Relaxed structures from a DFT study of an adlayer of (CH3)3CN on Mo/N-terminated β-Mo2N(001)

They can include metastable forms and reference structures, such as a clean host or a free molecule. Learned potentials proposed many of the starting structures, and made any amorphous part.

A slab (C16H36Mo108N58), relaxed in rev-vdW-DF2 with the first 108 atoms held:
218
Lattice="12.7318 0 0 0 12.7318 0 0 0 30" pbc="T T F"
Mo 2.132 0 6
Mo 6.376 0 6
Mo 10.62 0 6
Mo 2.132 4.244 6
Mo 6.376 4.244 6
Mo 10.62 4.244 6
Mo 2.132 8.488 6
Mo 6.376 8.488 6
Mo 10.62 8.488 6
N 0.01 0 6.094
N 4.254 0 6.094
N 8.498 0 6.094
N 0.01 4.244 6.094
N 4.254 4.244 6.094
N 8.498 4.244 6.094
N 0.01 8.488 6.094
N 4.254 8.488 6.094
N 8.498 8.488 6.094
Mo 0.01 2.122 6.189
Mo 4.254 2.122 6.189
Mo 8.498 2.122 6.189
Mo 0.01 6.366 6.189
Mo 4.254 6.366 6.189
Mo 8.498 6.366 6.189
Mo 0.01 10.61 6.189
Mo 4.254 10.61 6.189
Mo 8.498 10.61 6.189
Mo 2.132 2.122 7.997
Mo 6.376 2.122 7.997
Mo 10.62 2.122 7.997
Mo 2.132 6.366 7.997
Mo 6.376 6.366 7.997
Mo 10.62 6.366 7.997
Mo 2.132 10.61 7.997
Mo 6.376 10.61 7.997
Mo 10.62 10.61 7.997
N 2.132 0 8.091
N 6.376 0 8.091
N 10.62 0 8.091
N 2.132 4.244 8.091
N 6.376 4.244 8.091
N 10.62 4.244 8.091
N 2.132 8.488 8.091
N 6.376 8.488 8.091
N 10.62 8.488 8.091
Mo 0.01 0 8.185
Mo 4.254 0 8.185
Mo 8.498 0 8.185
Mo 0.01 4.244 8.185
Mo 4.254 4.244 8.185
Mo 8.498 4.244 8.185
Mo 0.01 8.488 8.185
Mo 4.254 8.488 8.185
Mo 8.498 8.488 8.185
Mo 0.01 2.122 9.993
Mo 4.254 2.122 9.993
Mo 8.498 2.122 9.993
Mo 0.01 6.366 9.993
Mo 4.254 6.366 9.993
Mo 8.498 6.366 9.993
Mo 0.01 10.61 9.993
Mo 4.254 10.61 9.993
Mo 8.498 10.61 9.993
N 2.132 2.122 10.088
N 6.376 2.122 10.088
N 10.62 2.122 10.088
N 2.132 6.366 10.088
N 6.376 6.366 10.088
N 10.62 6.366 10.088
N 2.132 10.61 10.088
N 6.376 10.61 10.088
N 10.62 10.61 10.088
Mo 2.132 0 10.182
Mo 6.376 0 10.182
Mo 10.62 0 10.182
Mo 2.132 4.244 10.182
Mo 6.376 4.244 10.182
Mo 10.62 4.244 10.182
Mo 2.132 8.488 10.182
Mo 6.376 8.488 10.182
Mo 10.62 8.488 10.182
Mo 0.01 0 11.99
Mo 4.254 0 11.99
Mo 8.498 0 11.99
Mo 0.01 4.244 11.99
Mo 4.254 4.244 11.99
Mo 8.498 4.244 11.99
Mo 0.01 8.488 11.99
Mo 4.254 8.488 11.99
Mo 8.498 8.488 11.99
N 0.01 2.122 12.084
N 4.254 2.122 12.084
N 8.498 2.122 12.084
N 0.01 6.366 12.084
N 4.254 6.366 12.084
N 8.498 6.366 12.084
N 0.01 10.61 12.084
N 4.254 10.61 12.084
N 8.498 10.61 12.084
Mo 2.132 2.122 12.178
Mo 6.376 2.122 12.178
Mo 10.62 2.122 12.178
Mo 2.132 6.366 12.178
Mo 6.376 6.366 12.178
Mo 10.62 6.366 12.178
Mo 2.132 10.61 12.178
Mo 6.376 10.61 12.178
Mo 10.62 10.61 12.178
N 0.017 0.001 14.046
N 8.499 4.243 14.049
N 4.267 0.005 14.095
N 8.493 0.007 14.071
Mo 10.614 0.002 14.139
N 0.009 4.232 14.064
Mo 6.365 4.245 14.144
N 4.252 4.259 14.055
N 0.007 8.507 14.063
N 4.262 8.498 14.073
N 8.494 8.481 14.077
Mo 2.144 0.022 14.19
Mo 6.388 0.041 14.227
Mo 4.261 2.099 14.218
Mo 8.542 2.113 14.231
Mo 12.697 2.124 14.237
Mo 2.13 4.219 14.153
Mo 10.631 4.213 14.161
Mo 0.036 6.364 14.184
Mo 4.318 6.393 14.207
Mo 8.394 6.379 14.238
Mo 2.135 8.491 14.151
Mo 6.379 8.482 14.195
Mo 10.622 8.511 14.178
Mo 0.03 10.608 14.246
Mo 4.172 10.617 14.181
Mo 8.589 10.613 14.171
Mo 0.031 0.028 16.035
Mo 10.601 2.122 15.981
Mo 8.481 4.244 16.036
Mo 10.756 6.336 16.012
Mo 1.967 6.368 15.987
Mo 6.404 6.385 15.991
Mo 2.106 10.598 15.974
Mo 10.518 10.631 15.999
Mo 2.405 2.124 16.076
Mo 6.146 2.132 16.104
Mo 4.296 4.122 16.067
Mo 12.712 4.428 16.074
Mo 12.723 8.274 16.079
Mo 8.487 8.718 16.093
Mo 4.284 8.753 16.083
Mo 4.25 12.467 16.131
Mo 8.504 12.538 16.08
Mo 6.403 10.601 16.225
N 10.659 0.035 16.304
N 10.571 4.197 16.329
N 2.132 4.253 16.265
N 6.407 4.294 16.315
N 2.146 8.5 16.268
N 10.606 8.5 16.298
N 2.118 12.721 16.347
N 6.373 0.066 16.362
N 6.379 8.417 16.357
N 12.651 6.352 17.256
N 4.557 10.584 17.343
N 8.464 10.64 17.259
N 4.268 2.47 17.354
H 1.986 10.035 18.171
H 3.678 8.184 18.419
H 10.759 9.868 18.547
H 10.717 11.664 18.613
C 8.743 10.714 18.736
H 2.404 11.717 18.676
C 4.283 2.673 18.836
H 0.824 4.284 18.79
H 11.765 4.259 18.832
H 3.096 4.512 18.817
H 4.864 4.789 18.783
C 12.629 6.266 18.756
C 4.097 10.322 18.75
H 8.714 0.153 18.874
H 10.455 6.412 18.9
H 2.049 6.562 18.913
C 2.601 10.654 18.865
H 6.445 2.893 18.981
H 11.305 7.974 19.02
H 1.092 8.06 19.046
H 5.343 8.526 18.977
C 10.258 10.74 19.001
H 7.109 12.134 18.991
H 5.881 1.209 19.089
H 2.176 2.188 19.087
H 8.673 8.566 19.056
C 4.292 8.829 19.078
H 3.262 0.787 19.204
C 4.063 4.154 19.201
C 12.662 4.792 19.187
H 7.095 9.366 19.178
C 11.352 6.914 19.304
C 1.119 6.995 19.323
C 8.157 12.021 19.283
C 5.651 2.241 19.384
C 8.159 9.474 19.418
C 3.156 1.848 19.466
H 4.864 12.215 19.498
C 4.839 11.159 19.794
H 2.212 10.408 19.867
H 5.867 10.811 19.927
H 3.965 8.608 20.109
H 10.461 10.702 20.085
H 4.068 4.288 20.296
H 12.691 4.705 20.286
H 11.318 6.845 20.404
H 1.157 6.918 20.422
H 8.233 12.07 20.383
H 5.682 2.308 20.484
H 8.278 9.52 20.513
H 3.155 1.94 20.565
H 4.331 11.091 20.769

A slab (C16H36Mo108N58), relaxed in rev-vdW-DF2 with the first 108 atoms held:
218
Lattice="12.7318 0 0 0 12.7318 0 0 0 30" pbc="T T F"
Mo 2.132 0 6
Mo 6.376 0 6
Mo 10.62 0 6
Mo 2.132 4.244 6
Mo 6.376 4.244 6
Mo 10.62 4.244 6
Mo 2.132 8.488 6
Mo 6.376 8.488 6
Mo 10.62 8.488 6
N 0.01 0 6.094
N 4.254 0 6.094
N 8.498 0 6.094
N 0.01 4.244 6.094
N 4.254 4.244 6.094
N 8.498 4.244 6.094
N 0.01 8.488 6.094
N 4.254 8.488 6.094
N 8.498 8.488 6.094
Mo 0.01 2.122 6.189
Mo 4.254 2.122 6.189
Mo 8.498 2.122 6.189
Mo 0.01 6.366 6.189
Mo 4.254 6.366 6.189
Mo 8.498 6.366 6.189
Mo 0.01 10.61 6.189
Mo 4.254 10.61 6.189
Mo 8.498 10.61 6.189
Mo 2.132 2.122 7.997
Mo 6.376 2.122 7.997
Mo 10.62 2.122 7.997
Mo 2.132 6.366 7.997
Mo 6.376 6.366 7.997
Mo 10.62 6.366 7.997
Mo 2.132 10.61 7.997
Mo 6.376 10.61 7.997
Mo 10.62 10.61 7.997
N 2.132 0 8.091
N 6.376 0 8.091
N 10.62 0 8.091
N 2.132 4.244 8.091
N 6.376 4.244 8.091
N 10.62 4.244 8.091
N 2.132 8.488 8.091
N 6.376 8.488 8.091
N 10.62 8.488 8.091
Mo 0.01 0 8.185
Mo 4.254 0 8.185
Mo 8.498 0 8.185
Mo 0.01 4.244 8.185
Mo 4.254 4.244 8.185
Mo 8.498 4.244 8.185
Mo 0.01 8.488 8.185
Mo 4.254 8.488 8.185
Mo 8.498 8.488 8.185
Mo 0.01 2.122 9.993
Mo 4.254 2.122 9.993
Mo 8.498 2.122 9.993
Mo 0.01 6.366 9.993
Mo 4.254 6.366 9.993
Mo 8.498 6.366 9.993
Mo 0.01 10.61 9.993
Mo 4.254 10.61 9.993
Mo 8.498 10.61 9.993
N 2.132 2.122 10.088
N 6.376 2.122 10.088
N 10.62 2.122 10.088
N 2.132 6.366 10.088
N 6.376 6.366 10.088
N 10.62 6.366 10.088
N 2.132 10.61 10.088
N 6.376 10.61 10.088
N 10.62 10.61 10.088
Mo 2.132 0 10.182
Mo 6.376 0 10.182
Mo 10.62 0 10.182
Mo 2.132 4.244 10.182
Mo 6.376 4.244 10.182
Mo 10.62 4.244 10.182
Mo 2.132 8.488 10.182
Mo 6.376 8.488 10.182
Mo 10.62 8.488 10.182
Mo 0.01 0 11.99
Mo 4.254 0 11.99
Mo 8.498 0 11.99
Mo 0.01 4.244 11.99
Mo 4.254 4.244 11.99
Mo 8.498 4.244 11.99
Mo 0.01 8.488 11.99
Mo 4.254 8.488 11.99
Mo 8.498 8.488 11.99
N 0.01 2.122 12.084
N 4.254 2.122 12.084
N 8.498 2.122 12.084
N 0.01 6.366 12.084
N 4.254 6.366 12.084
N 8.498 6.366 12.084
N 0.01 10.61 12.084
N 4.254 10.61 12.084
N 8.498 10.61 12.084
Mo 2.132 2.122 12.178
Mo 6.376 2.122 12.178
Mo 10.62 2.122 12.178
Mo 2.132 6.366 12.178
Mo 6.376 6.366 12.178
Mo 10.62 6.366 12.178
Mo 2.132 10.61 12.178
Mo 6.376 10.61 12.178
Mo 10.62 10.61 12.178
N 0.031 0.001 14.048
N 4.277 0 14.116
N 8.511 0.01 14.072
Mo 10.605 0.014 14.135
N 0.011 4.227 14.068
N 8.499 4.244 14.05
N 4.255 4.254 14.061
N 0.014 8.503 14.059
N 4.26 8.483 14.071
N 8.501 8.478 14.082
Mo 6.414 0.009 14.186
Mo 4.261 2.103 14.186
Mo 8.568 2.104 14.24
Mo 12.684 2.111 14.245
Mo 2.131 4.242 14.153
Mo 10.629 4.205 14.163
Mo 6.367 4.274 14.151
Mo 0.037 6.364 14.183
Mo 4.327 6.366 14.204
Mo 2.128 8.514 14.171
Mo 6.392 8.474 14.194
Mo 10.622 8.515 14.153
Mo 0.063 10.6 14.207
Mo 4.233 10.628 14.192
Mo 8.551 10.612 14.172
Mo 2.156 12.724 14.206
Mo 8.409 6.383 14.259
Mo 2.321 2.126 16.017
Mo 6.206 2.1 16.028
Mo 10.607 2.115 15.989
Mo 8.477 4.206 16.036
Mo 1.954 6.353 16.013
Mo 6.412 6.383 15.99
Mo 10.744 6.354 15.985
Mo 2.3 10.632 16.011
Mo 10.521 10.621 15.993
Mo 0.003 12.681 16.033
Mo 4.281 4.046 16.058
Mo 12.687 4.431 16.077
Mo 12.727 8.267 16.074
Mo 4.239 8.679 16.067
Mo 8.449 8.768 16.115
Mo 6.198 10.615 16.086
Mo 8.516 12.484 16.103
Mo 4.141 0.018 16.156
N 6.371 0.002 16.297
N 10.654 0.038 16.306
N 2.124 4.236 16.271
N 10.563 4.207 16.329
N 6.397 4.282 16.313
N 2.119 8.497 16.289
N 6.362 8.455 16.349
N 10.599 8.473 16.265
N 2.029 0.009 16.384
N 4.307 2.178 17.258
N 12.73 6.334 17.256
N 4.259 10.568 17.283
N 8.928 10.615 17.342
H 3.769 8.101 18.409
H 1.901 9.856 18.507
H 3.474 4.426 18.604
C 4.372 2.423 18.741
H 5.27 4.426 18.659
C 4.04 10.265 18.747
H 12.647 4.083 18.819
H 10.566 5.508 18.771
C 12.615 6.271 18.753
H 10.685 7.293 18.789
H 5.443 8.572 18.841
H 10.961 9.506 18.836
C 9.091 10.638 18.83
H 11.186 11.275 18.836
H 6.54 2.446 18.898
H 2.281 11.553 18.922
H 9.276 0.07 18.983
H 5.838 0.82 18.97
H 2.225 2.286 19.042
C 4.36 3.935 19.04
H 1.517 4.85 18.993
H 0.27 8.397 19.011
C 4.383 8.79 19.028
H 7.595 12.218 19.041
H 1.726 7.37 19.092
H 8.665 8.52 19.094
H 7.226 9.559 19.142
C 2.565 10.506 19.103
H 3.061 0.728 19.154
C 11.138 6.364 19.167
C 10.567 10.453 19.23
C 5.69 1.858 19.287
C 0.456 4.942 19.26
H 5.954 11.111 19.325
C 3.144 1.793 19.406
C 0.663 7.431 19.372
C 8.279 9.493 19.444
C 8.622 11.999 19.364
C 4.905 11.148 19.64
H 4.567 12.187 19.596
H 4.324 4.111 20.129
H 4.157 8.531 20.076
H 2.373 10.278 20.165
H 11.036 6.359 20.265
H 10.667 10.441 20.329
H 5.724 1.902 20.388
H 0.36 4.866 20.356
H 3.182 1.894 20.503
H 0.586 7.423 20.472
H 8.329 9.506 20.546
H 8.654 12.03 20.466
H 4.847 10.819 20.69

A slab (C16H36Mo108N58), relaxed in rev-vdW-DF2 with the first 108 atoms held:
218
Lattice="12.7318 0 0 0 12.7318 0 0 0 30" pbc="T T F"
Mo 2.132 0 6
Mo 6.376 0 6
Mo 10.62 0 6
Mo 2.132 4.244 6
Mo 6.376 4.244 6
Mo 10.62 4.244 6
Mo 2.132 8.488 6
Mo 6.376 8.488 6
Mo 10.62 8.488 6
N 0.01 0 6.094
N 4.254 0 6.094
N 8.498 0 6.094
N 0.01 4.244 6.094
N 4.254 4.244 6.094
N 8.498 4.244 6.094
N 0.01 8.488 6.094
N 4.254 8.488 6.094
N 8.498 8.488 6.094
Mo 0.01 2.122 6.189
Mo 4.254 2.122 6.189
Mo 8.498 2.122 6.189
Mo 0.01 6.366 6.189
Mo 4.254 6.366 6.189
Mo 8.498 6.366 6.189
Mo 0.01 10.61 6.189
Mo 4.254 10.61 6.189
Mo 8.498 10.61 6.189
Mo 2.132 2.122 7.997
Mo 6.376 2.122 7.997
Mo 10.62 2.122 7.997
Mo 2.132 6.366 7.997
Mo 6.376 6.366 7.997
Mo 10.62 6.366 7.997
Mo 2.132 10.61 7.997
Mo 6.376 10.61 7.997
Mo 10.62 10.61 7.997
N 2.132 0 8.091
N 6.376 0 8.091
N 10.62 0 8.091
N 2.132 4.244 8.091
N 6.376 4.244 8.091
N 10.62 4.244 8.091
N 2.132 8.488 8.091
N 6.376 8.488 8.091
N 10.62 8.488 8.091
Mo 0.01 0 8.185
Mo 4.254 0 8.185
Mo 8.498 0 8.185
Mo 0.01 4.244 8.185
Mo 4.254 4.244 8.185
Mo 8.498 4.244 8.185
Mo 0.01 8.488 8.185
Mo 4.254 8.488 8.185
Mo 8.498 8.488 8.185
Mo 0.01 2.122 9.993
Mo 4.254 2.122 9.993
Mo 8.498 2.122 9.993
Mo 0.01 6.366 9.993
Mo 4.254 6.366 9.993
Mo 8.498 6.366 9.993
Mo 0.01 10.61 9.993
Mo 4.254 10.61 9.993
Mo 8.498 10.61 9.993
N 2.132 2.122 10.088
N 6.376 2.122 10.088
N 10.62 2.122 10.088
N 2.132 6.366 10.088
N 6.376 6.366 10.088
N 10.62 6.366 10.088
N 2.132 10.61 10.088
N 6.376 10.61 10.088
N 10.62 10.61 10.088
Mo 2.132 0 10.182
Mo 6.376 0 10.182
Mo 10.62 0 10.182
Mo 2.132 4.244 10.182
Mo 6.376 4.244 10.182
Mo 10.62 4.244 10.182
Mo 2.132 8.488 10.182
Mo 6.376 8.488 10.182
Mo 10.62 8.488 10.182
Mo 0.01 0 11.99
Mo 4.254 0 11.99
Mo 8.498 0 11.99
Mo 0.01 4.244 11.99
Mo 4.254 4.244 11.99
Mo 8.498 4.244 11.99
Mo 0.01 8.488 11.99
Mo 4.254 8.488 11.99
Mo 8.498 8.488 11.99
N 0.01 2.122 12.084
N 4.254 2.122 12.084
N 8.498 2.122 12.084
N 0.01 6.366 12.084
N 4.254 6.366 12.084
N 8.498 6.366 12.084
N 0.01 10.61 12.084
N 4.254 10.61 12.084
N 8.498 10.61 12.084
Mo 2.132 2.122 12.178
Mo 6.376 2.122 12.178
Mo 10.62 2.122 12.178
Mo 2.132 6.366 12.178
Mo 6.376 6.366 12.178
Mo 10.62 6.366 12.178
Mo 2.132 10.61 12.178
Mo 6.376 10.61 12.178
Mo 10.62 10.61 12.178
N 0.016 0.001 14.046
N 8.499 4.243 14.048
N 4.267 0.005 14.095
N 8.492 0.007 14.071
Mo 10.614 0.003 14.14
N 0.009 4.232 14.064
Mo 6.365 4.246 14.143
N 4.253 4.259 14.055
N 0.008 8.507 14.063
N 4.262 8.498 14.073
N 8.494 8.481 14.076
Mo 2.144 0.022 14.19
Mo 6.388 0.041 14.228
Mo 4.261 2.1 14.218
Mo 8.542 2.113 14.231
Mo 12.698 2.123 14.237
Mo 2.13 4.22 14.153
Mo 10.631 4.213 14.161
Mo 0.036 6.364 14.184
Mo 4.318 6.393 14.207
Mo 8.394 6.379 14.238
Mo 2.135 8.491 14.152
Mo 6.38 8.483 14.195
Mo 10.622 8.512 14.178
Mo 0.032 10.608 14.245
Mo 4.172 10.617 14.181
Mo 8.588 10.613 14.171
Mo 0.031 0.026 16.035
Mo 10.601 2.122 15.981
Mo 8.48 4.242 16.036
Mo 10.756 6.337 16.011
Mo 1.965 6.368 15.989
Mo 6.406 6.386 15.991
Mo 2.107 10.598 15.975
Mo 10.517 10.631 15.999
Mo 2.406 2.124 16.076
Mo 6.146 2.134 16.104
Mo 4.295 4.123 16.067
Mo 12.71 4.428 16.074
Mo 12.724 8.274 16.079
Mo 8.486 8.718 16.092
Mo 4.284 8.753 16.083
Mo 4.249 12.467 16.131
Mo 8.503 12.538 16.08
Mo 6.403 10.601 16.225
N 10.659 0.035 16.304
N 10.57 4.198 16.33
N 2.131 4.252 16.265
N 6.406 4.295 16.315
N 2.146 8.5 16.27
N 10.606 8.499 16.297
N 2.118 12.721 16.347
N 6.373 0.066 16.363
N 6.378 8.418 16.358
N 12.656 6.351 17.256
N 4.556 10.584 17.343
N 8.471 10.639 17.259
N 4.271 2.472 17.355
H 1.986 10.043 18.175
H 3.674 8.19 18.426
H 10.758 9.845 18.558
H 10.732 11.64 18.611
C 8.749 10.709 18.737
H 2.407 11.725 18.677
C 4.29 2.679 18.836
H 11.821 4.231 18.825
H 0.88 4.311 18.798
H 3.115 4.528 18.812
H 4.885 4.791 18.781
C 12.625 6.264 18.756
C 4.098 10.327 18.751
H 8.736 0.148 18.875
H 10.447 6.34 18.884
H 2.034 6.617 18.937
C 2.603 10.662 18.867
H 6.453 2.891 18.976
H 11.245 7.929 19.011
H 1.037 8.091 19.048
H 5.34 8.53 18.982
C 10.264 10.723 19.004
H 7.125 12.142 18.992
H 5.883 1.209 19.09
H 2.181 2.203 19.091
H 8.664 8.561 19.057
C 4.291 8.835 19.084
H 3.262 0.799 19.214
C 4.078 4.162 19.197
C 12.699 4.791 19.188
H 7.091 9.373 19.174
C 11.324 6.871 19.294
C 1.089 7.028 19.332
C 8.173 12.02 19.284
C 5.656 2.243 19.382
C 8.155 9.473 19.417
C 3.16 1.861 19.471
H 4.867 12.223 19.49
C 4.844 11.167 19.789
H 2.215 10.417 19.871
H 5.873 10.82 19.92
H 3.965 8.619 20.115
H 10.464 10.692 20.089
H 4.082 4.298 20.293
H 12.719 4.705 20.287
H 11.285 6.801 20.394
H 1.115 6.959 20.433
H 8.248 12.068 20.384
H 5.69 2.312 20.482
H 8.272 9.518 20.512
H 3.16 1.958 20.569
H 4.34 11.102 20.767

A slab (C16H36Mo108N58), relaxed in rev-vdW-DF2 with the first 108 atoms held:
218
Lattice="12.7318 0 0 0 12.7318 0 0 0 30" pbc="T T F"
Mo 2.132 0 6
Mo 6.376 0 6
Mo 10.62 0 6
Mo 2.132 4.244 6
Mo 6.376 4.244 6
Mo 10.62 4.244 6
Mo 2.132 8.488 6
Mo 6.376 8.488 6
Mo 10.62 8.488 6
N 0.01 0 6.094
N 4.254 0 6.094
N 8.498 0 6.094
N 0.01 4.244 6.094
N 4.254 4.244 6.094
N 8.498 4.244 6.094
N 0.01 8.488 6.094
N 4.254 8.488 6.094
N 8.498 8.488 6.094
Mo 0.01 2.122 6.189
Mo 4.254 2.122 6.189
Mo 8.498 2.122 6.189
Mo 0.01 6.366 6.189
Mo 4.254 6.366 6.189
Mo 8.498 6.366 6.189
Mo 0.01 10.61 6.189
Mo 4.254 10.61 6.189
Mo 8.498 10.61 6.189
Mo 2.132 2.122 7.997
Mo 6.376 2.122 7.997
Mo 10.62 2.122 7.997
Mo 2.132 6.366 7.997
Mo 6.376 6.366 7.997
Mo 10.62 6.366 7.997
Mo 2.132 10.61 7.997
Mo 6.376 10.61 7.997
Mo 10.62 10.61 7.997
N 2.132 0 8.091
N 6.376 0 8.091
N 10.62 0 8.091
N 2.132 4.244 8.091
N 6.376 4.244 8.091
N 10.62 4.244 8.091
N 2.132 8.488 8.091
N 6.376 8.488 8.091
N 10.62 8.488 8.091
Mo 0.01 0 8.185
Mo 4.254 0 8.185
Mo 8.498 0 8.185
Mo 0.01 4.244 8.185
Mo 4.254 4.244 8.185
Mo 8.498 4.244 8.185
Mo 0.01 8.488 8.185
Mo 4.254 8.488 8.185
Mo 8.498 8.488 8.185
Mo 0.01 2.122 9.993
Mo 4.254 2.122 9.993
Mo 8.498 2.122 9.993
Mo 0.01 6.366 9.993
Mo 4.254 6.366 9.993
Mo 8.498 6.366 9.993
Mo 0.01 10.61 9.993
Mo 4.254 10.61 9.993
Mo 8.498 10.61 9.993
N 2.132 2.122 10.088
N 6.376 2.122 10.088
N 10.62 2.122 10.088
N 2.132 6.366 10.088
N 6.376 6.366 10.088
N 10.62 6.366 10.088
N 2.132 10.61 10.088
N 6.376 10.61 10.088
N 10.62 10.61 10.088
Mo 2.132 0 10.182
Mo 6.376 0 10.182
Mo 10.62 0 10.182
Mo 2.132 4.244 10.182
Mo 6.376 4.244 10.182
Mo 10.62 4.244 10.182
Mo 2.132 8.488 10.182
Mo 6.376 8.488 10.182
Mo 10.62 8.488 10.182
Mo 0.01 0 11.99
Mo 4.254 0 11.99
Mo 8.498 0 11.99
Mo 0.01 4.244 11.99
Mo 4.254 4.244 11.99
Mo 8.498 4.244 11.99
Mo 0.01 8.488 11.99
Mo 4.254 8.488 11.99
Mo 8.498 8.488 11.99
N 0.01 2.122 12.084
N 4.254 2.122 12.084
N 8.498 2.122 12.084
N 0.01 6.366 12.084
N 4.254 6.366 12.084
N 8.498 6.366 12.084
N 0.01 10.61 12.084
N 4.254 10.61 12.084
N 8.498 10.61 12.084
Mo 2.132 2.122 12.178
Mo 6.376 2.122 12.178
Mo 10.62 2.122 12.178
Mo 2.132 6.366 12.178
Mo 6.376 6.366 12.178
Mo 10.62 6.366 12.178
Mo 2.132 10.61 12.178
Mo 6.376 10.61 12.178
Mo 10.62 10.61 12.178
N 0.031 0.001 14.049
N 4.276 0 14.116
N 8.511 0.01 14.072
Mo 10.605 0.014 14.136
N 0.011 4.227 14.068
N 8.499 4.244 14.05
N 4.255 4.254 14.061
N 0.014 8.503 14.058
N 4.26 8.483 14.071
N 8.501 8.478 14.082
Mo 6.414 0.009 14.185
Mo 4.261 2.103 14.186
Mo 8.568 2.104 14.239
Mo 12.685 2.112 14.245
Mo 2.131 4.242 14.154
Mo 10.629 4.206 14.163
Mo 6.367 4.274 14.151
Mo 0.037 6.365 14.183
Mo 4.327 6.367 14.204
Mo 2.128 8.514 14.17
Mo 6.392 8.474 14.195
Mo 10.622 8.516 14.153
Mo 0.062 10.6 14.207
Mo 4.233 10.628 14.192
Mo 8.551 10.612 14.172
Mo 2.156 12.724 14.206
Mo 8.409 6.383 14.259
Mo 2.32 2.126 16.018
Mo 6.206 2.1 16.027
Mo 10.607 2.115 15.989
Mo 8.477 4.206 16.036
Mo 1.953 6.354 16.013
Mo 6.413 6.383 15.99
Mo 10.744 6.354 15.985
Mo 2.3 10.633 16.011
Mo 10.52 10.621 15.994
Mo 0.002 12.68 16.033
Mo 4.28 4.046 16.058
Mo 12.688 4.432 16.078
Mo 12.726 8.268 16.074
Mo 4.238 8.679 16.067
Mo 8.448 8.768 16.114
Mo 6.199 10.615 16.086
Mo 8.516 12.484 16.102
Mo 4.14 0.018 16.156
N 6.371 0.002 16.295
N 10.653 0.038 16.307
N 2.124 4.236 16.271
N 10.563 4.207 16.329
N 6.397 4.282 16.312
N 2.118 8.497 16.288
N 6.362 8.455 16.349
N 10.599 8.473 16.265
N 2.028 0.009 16.384
N 4.31 2.177 17.257
N 0 6.335 17.256
N 4.258 10.569 17.284
N 8.924 10.614 17.341
H 3.76 8.103 18.408
H 1.895 9.866 18.498
H 3.493 4.431 18.597
C 4.377 2.423 18.74
H 5.289 4.42 18.66
C 4.035 10.267 18.748
H 12.71 4.097 18.839
H 10.59 5.466 18.78
C 12.618 6.281 18.753
H 10.662 7.255 18.778
H 5.433 8.571 18.844
H 10.942 9.492 18.842
C 9.081 10.636 18.829
H 11.18 11.26 18.84
H 6.546 2.434 18.897
H 2.279 11.559 18.919
H 9.275 0.066 18.984
H 5.834 0.812 18.969
H 2.23 2.298 19.041
C 4.374 3.935 19.038
H 1.557 4.91 19.008
H 0.224 8.42 18.986
C 4.373 8.791 19.029
H 7.591 12.222 19.035
H 1.701 7.427 19.088
H 8.648 8.519 19.094
H 7.212 9.562 19.13
C 2.559 10.511 19.098
H 3.057 0.736 19.154
C 11.139 6.341 19.166
C 10.554 10.442 19.234
C 5.692 1.85 19.286
C 0.493 4.974 19.273
H 5.947 11.113 19.332
C 3.146 1.801 19.405
C 0.636 7.467 19.362
C 8.261 9.493 19.44
C 8.616 11.998 19.362
C 4.897 11.148 19.644
H 4.558 12.187 19.602
H 4.334 4.113 20.126
H 4.144 8.532 20.077
H 2.362 10.28 20.16
H 11.037 6.346 20.264
H 10.651 10.431 20.333
H 5.726 1.894 20.387
H 0.399 4.906 20.37
H 3.184 1.903 20.502
H 0.553 7.473 20.461
H 8.305 9.508 20.542
H 8.643 12.028 20.464
H 4.837 10.816 20.693
